Relaxed structures: Im-3m Nb(100) on Fm-3m PbS(100)

8 cells of Nb(100) on 5 of PbS(100), with [011] along [01-3]; the film is strained by +0.9% and +0.9% in the plane and −0.9% along its normal. The learned potential PET-MAD placed the film on the substrate, for up to three pairs of terminations. DFT then relaxed up to 6 Å on each side of the interface, with the rest of the substrate held and the rest of the film rigid, and the same atoms of each slab alone.

The strained slab of Im-3m Nb(100) alone (Nb56), relaxed in r2SCAN+rVV10:
56
Lattice="4.2033 8.4066 0 -8.4066 4.2033 0 0 0 23.04" pbc="T T F"
Nb -0.404 1.412 6.78
Nb -4.608 3.513 6.78
Nb -1.455 4.564 6.78
Nb 1.697 5.615 6.78
Nb -5.658 6.666 6.78
Nb -2.506 7.717 6.78
Nb 0.647 8.768 6.78
Nb -3.557 10.869 6.78
Nb -2.506 2.465 8.222
Nb 0.646 3.516 8.222
Nb -6.709 4.567 8.222
Nb -3.557 5.618 8.222
Nb -0.405 6.668 8.222
Nb 2.748 7.719 8.222
Nb -4.608 8.77 8.222
Nb -1.455 9.821 8.222
Nb -0.404 1.415 9.88
Nb -4.607 3.517 9.88
Nb -1.455 4.567 9.88
Nb 1.698 5.618 9.88
Nb -5.658 6.669 9.88
Nb -2.506 7.72 9.88
Nb 0.647 8.771 9.88
Nb -3.556 10.873 9.88
Nb -2.503 2.467 11.517
Nb 0.649 3.517 11.517
Nb -6.706 4.568 11.517
Nb -3.554 5.619 11.517
Nb -0.401 6.67 11.517
Nb 2.751 7.721 11.517
Nb -4.605 8.772 11.517
Nb -1.452 9.822 11.517
Nb -0.4 1.417 13.165
Nb -4.603 3.519 13.165
Nb -1.451 4.57 13.165
Nb 1.702 5.62 13.165
Nb -5.654 6.671 13.165
Nb -2.502 7.722 13.165
Nb 0.651 8.773 13.165
Nb -3.552 10.874 13.165
Nb -2.504 2.465 14.818
Nb 0.649 3.516 14.818
Nb -6.707 4.567 14.818
Nb -3.555 5.618 14.818
Nb -0.402 6.668 14.818
Nb 2.75 7.719 14.818
Nb -4.605 8.77 14.818
Nb -1.453 9.821 14.818
Nb -0.404 1.41 16.26
Nb -4.607 3.512 16.26
Nb -1.455 4.563 16.26
Nb 1.698 5.614 16.26
Nb -5.658 6.665 16.26
Nb -2.506 7.715 16.26
Nb 0.647 8.766 16.26
Nb -3.557 10.868 16.26
